Relaxed structures: Pm-3m KTaO3(100) on Fd-3m Si(110)

4 cells of KTaO3(100) on 3 of Si(110), with [011] along [001]; the film is strained by +2.3% and −3.6% in the plane and +0.5% along its normal. The learned potential PET-MAD placed the film on the substrate, for up to three pairs of terminations. DFT then relaxed up to 6 Å on each side of the interface, with the rest of the substrate held and the rest of the film rigid, and the same atoms of each slab alone.

The interface (6 H, 20 K, 60 O, 72 Si and 20 Ta atoms), relaxed in r2SCAN+rVV10:
178
Lattice="0 5.431 0 -11.5209 0 0 0 0 57.6" pbc="T T F"
H -11.513 2.223 6.779
H -7.673 2.223 6.779
H -3.832 2.223 6.779
H -9.589 4.58 6.779
H -5.749 4.58 6.779
H -1.909 4.58 6.779
Si -9.593 0.02 7.995
Si -5.753 0.02 7.995
Si -1.913 0.02 7.995
Si -11.513 1.355 7.995
Si -7.672 1.355 7.995
Si -3.832 1.355 7.995
Si -11.515 2.723 9.895
Si -7.675 2.723 9.895
Si -3.834 2.723 9.895
Si -9.594 4.077 9.894
Si -5.754 4.077 9.894
Si -1.914 4.077 9.894
Si -9.599 0.004 11.809
Si -5.758 0.004 11.809
Si -1.918 0.004 11.809
Si -11.517 1.359 11.807
Si -7.677 1.359 11.807
Si -3.836 1.359 11.807
Si -7.681 2.716 13.722
Si -3.84 2.716 13.722
Si 0 2.716 13.722
Si -9.601 4.073 13.722
Si -5.76 4.073 13.722
Si -1.92 4.073 13.722
Si -9.601 0 15.642
Si -5.76 0 15.642
Si -1.92 0 15.642
Si -7.681 1.358 15.642
Si -3.84 1.358 15.642
Si 0 1.358 15.642
Si -7.681 2.716 17.562
Si -3.84 2.716 17.562
Si 0 2.716 17.562
Si -9.601 4.073 17.562
Si -5.76 4.073 17.562
Si -1.92 4.073 17.562
Si -9.601 0 19.483
Si -5.76 0 19.483
Si -1.92 0 19.483
Si -7.681 1.358 19.483
Si -3.84 1.358 19.483
Si 0 1.358 19.483
Si -7.681 2.716 21.403
Si -3.84 2.716 21.403
Si 0 2.716 21.403
Si -9.601 4.073 21.403
Si -5.76 4.073 21.403
Si -1.92 4.073 21.403
Si -9.601 0 23.323
Si -5.76 0 23.323
Si -1.92 0 23.323
Si -7.681 1.358 23.323
Si -3.84 1.358 23.323
Si 0 1.358 23.323
Si -3.842 2.777 25.199
Si -5.786 4.078 25.212
Si -1.897 4.078 25.211
Si -11.508 2.675 25.301
Si -7.697 2.675 25.3
Si -9.602 4.054 25.275
Si -5.698 0.101 27.056
Si -1.987 0.101 27.056
Si -3.842 1.556 27.181
Si -11.469 1.286 27.261
Si -7.737 1.287 27.261
Si -9.603 5.283 27.289
Si -5.561 3.601 28.282
Si -2.126 3.6 28.281
Si -7.634 2.807 29.091
Si -0.053 2.807 29.092
Si -3.844 2.553 29.419
Si -9.605 4.186 29.411
O -7.043 2.379 30.593
O -0.646 2.379 30.593
K -6.671 5.298 30.595
K -1.019 5.299 30.594
O -5.274 3.832 32.439
O -2.414 3.832 32.439
O -5.268 1.072 32.492
O -2.42 1.071 32.492
Ta -0.94 2.472 32.55
O -11.039 1.047 32.593
O -8.171 1.047 32.594
Ta -6.756 2.472 32.55
O -11.056 3.824 32.603
O -8.154 3.825 32.603
Ta -9.608 5.169 32.666
Ta -3.847 5.181 32.703
O -6.699 2.45 34.539
O -0.992 2.45 34.538
O -3.846 5.151 34.548
K -9.607 2.445 34.578
K -3.846 2.45 34.556
O -9.606 5.152 34.571
K -6.745 5.169 34.589
K -0.947 5.17 34.588
O -11.046 1.089 36.588
O -8.166 1.089 36.588
O -5.286 1.089 36.588
O -2.406 1.089 36.588
Ta -6.726 2.446 36.588
Ta -0.966 2.446 36.588
O -11.046 3.804 36.588
O -8.166 3.804 36.588
O -5.286 3.804 36.588
O -2.406 3.804 36.588
Ta -9.606 5.162 36.588
Ta -3.846 5.162 36.588
K -9.606 2.446 38.589
O -6.726 2.446 38.589
K -3.846 2.446 38.589
O -0.966 2.446 38.589
O -9.606 5.162 38.589
K -6.726 5.162 38.589
O -3.846 5.162 38.589
K -0.966 5.162 38.589
O -11.046 1.089 40.589
O -8.166 1.089 40.589
O -5.286 1.089 40.589
O -2.406 1.089 40.589
Ta -6.726 2.446 40.589
Ta -0.966 2.446 40.589
O -11.046 3.804 40.589
O -8.166 3.804 40.589
O -5.286 3.804 40.589
O -2.406 3.804 40.589
Ta -9.606 5.162 40.589
Ta -3.846 5.162 40.589
K -9.606 2.446 42.589
O -6.726 2.446 42.589
K -3.846 2.446 42.589
O -0.966 2.446 42.589
O -9.606 5.162 42.589
K -6.726 5.162 42.589
O -3.846 5.162 42.589
K -0.966 5.162 42.589
O -11.046 1.089 44.589
O -8.166 1.089 44.589
O -5.286 1.089 44.589
O -2.406 1.089 44.589
Ta -6.726 2.446 44.589
Ta -0.966 2.446 44.589
O -11.046 3.804 44.589
O -8.166 3.804 44.589
O -5.286 3.804 44.589
O -2.406 3.804 44.589
Ta -9.606 5.162 44.589
Ta -3.846 5.162 44.589
K -9.604 2.447 46.636
O -6.722 2.446 46.604
K -3.843 2.447 46.636
O -0.962 2.446 46.604
O -9.607 5.162 46.554
K -6.725 5.162 46.635
O -3.846 5.162 46.554
K -0.964 5.162 46.635
Ta -6.725 2.446 48.452
Ta -0.964 2.446 48.452
O -11.077 1.124 48.732
O -8.139 1.127 48.726
O -5.317 1.124 48.732
O -2.378 1.127 48.726
O -11.073 3.76 48.732
O -8.137 3.763 48.724
O -5.313 3.76 48.732
O -2.376 3.763 48.724
Ta -9.605 5.162 48.868
Ta -3.845 5.162 48.868
O -9.602 5.16 50.655
O -3.841 5.16 50.655
K -9.607 2.445 50.844
K -3.846 2.445 50.844

The strained slab of Pm-3m KTaO3(100) alone (20 K, 60 O and 20 Ta atoms), relaxed in r2SCAN+rVV10:
100
Lattice="0 5.431 0 -11.5209 0 0 0 0 33.6" pbc="T T F"
K -6.73 5.182 6.591
K -0.969 5.182 6.59
O -6.727 2.466 6.743
O -0.968 2.466 6.743
Ta -6.729 2.467 8.531
Ta -0.969 2.467 8.532
O -11.023 1.067 8.659
O -8.196 1.066 8.658
O -5.262 1.067 8.659
O -2.435 1.066 8.658
O -11.023 3.865 8.658
O -8.197 3.865 8.657
O -5.262 3.865 8.659
O -2.437 3.864 8.657
Ta -9.61 5.182 8.943
Ta -3.849 5.182 8.943
K -9.608 2.467 10.759
O -6.73 2.467 10.824
K -3.849 2.467 10.759
O -0.969 2.467 10.824
O -9.609 5.182 10.785
K -6.729 5.183 10.757
O -3.849 5.182 10.785
K -0.969 5.183 10.757
O -11.05 1.109 12.799
O -8.17 1.109 12.799
O -5.289 1.109 12.799
O -2.409 1.109 12.799
Ta -6.729 2.467 12.799
Ta -0.969 2.467 12.799
O -11.05 3.825 12.799
O -8.17 3.825 12.799
O -5.289 3.825 12.799
O -2.409 3.825 12.799
Ta -9.61 5.183 12.799
Ta -3.849 5.183 12.799
K -9.61 2.467 14.799
O -6.729 2.467 14.799
K -3.849 2.467 14.799
O -0.969 2.467 14.799
O -9.61 5.183 14.799
K -6.729 5.183 14.799
O -3.849 5.183 14.799
K -0.969 5.183 14.799
O -11.05 1.109 16.799
O -8.17 1.109 16.799
O -5.289 1.109 16.799
O -2.409 1.109 16.799
Ta -6.729 2.467 16.799
Ta -0.969 2.467 16.799
O -11.05 3.825 16.799
O -8.17 3.825 16.799
O -5.289 3.825 16.799
O -2.409 3.825 16.799
Ta -9.61 5.183 16.799
Ta -3.849 5.183 16.799
K -9.61 2.467 18.799
O -6.729 2.467 18.799
K -3.849 2.467 18.799
O -0.969 2.467 18.799
O -9.61 5.183 18.799
K -6.729 5.183 18.799
O -3.849 5.183 18.799
K -0.969 5.183 18.799
O -11.05 1.109 20.8
O -8.17 1.109 20.8
O -5.289 1.109 20.8
O -2.409 1.109 20.8
Ta -6.729 2.467 20.8
Ta -0.969 2.467 20.8
O -11.05 3.825 20.8
O -8.17 3.825 20.8
O -5.289 3.825 20.8
O -2.409 3.825 20.8
Ta -9.61 5.183 20.8
Ta -3.849 5.183 20.8
K -9.607 2.468 22.846
O -6.726 2.466 22.815
K -3.847 2.468 22.846
O -0.965 2.466 22.815
O -9.61 5.183 22.764
K -6.728 5.183 22.845
O -3.85 5.183 22.764
K -0.968 5.183 22.845
Ta -6.728 2.466 24.663
Ta -0.968 2.466 24.663
O -11.081 1.145 24.942
O -8.142 1.148 24.937
O -5.321 1.145 24.942
O -2.382 1.148 24.937
O -11.076 3.78 24.942
O -8.14 3.783 24.934
O -5.316 3.78 24.942
O -2.38 3.783 24.934
Ta -9.609 5.183 25.079
Ta -3.848 5.183 25.079
O -9.605 5.181 26.865
O -3.845 5.181 26.865
K -9.61 2.466 27.054
K -3.85 2.466 27.054
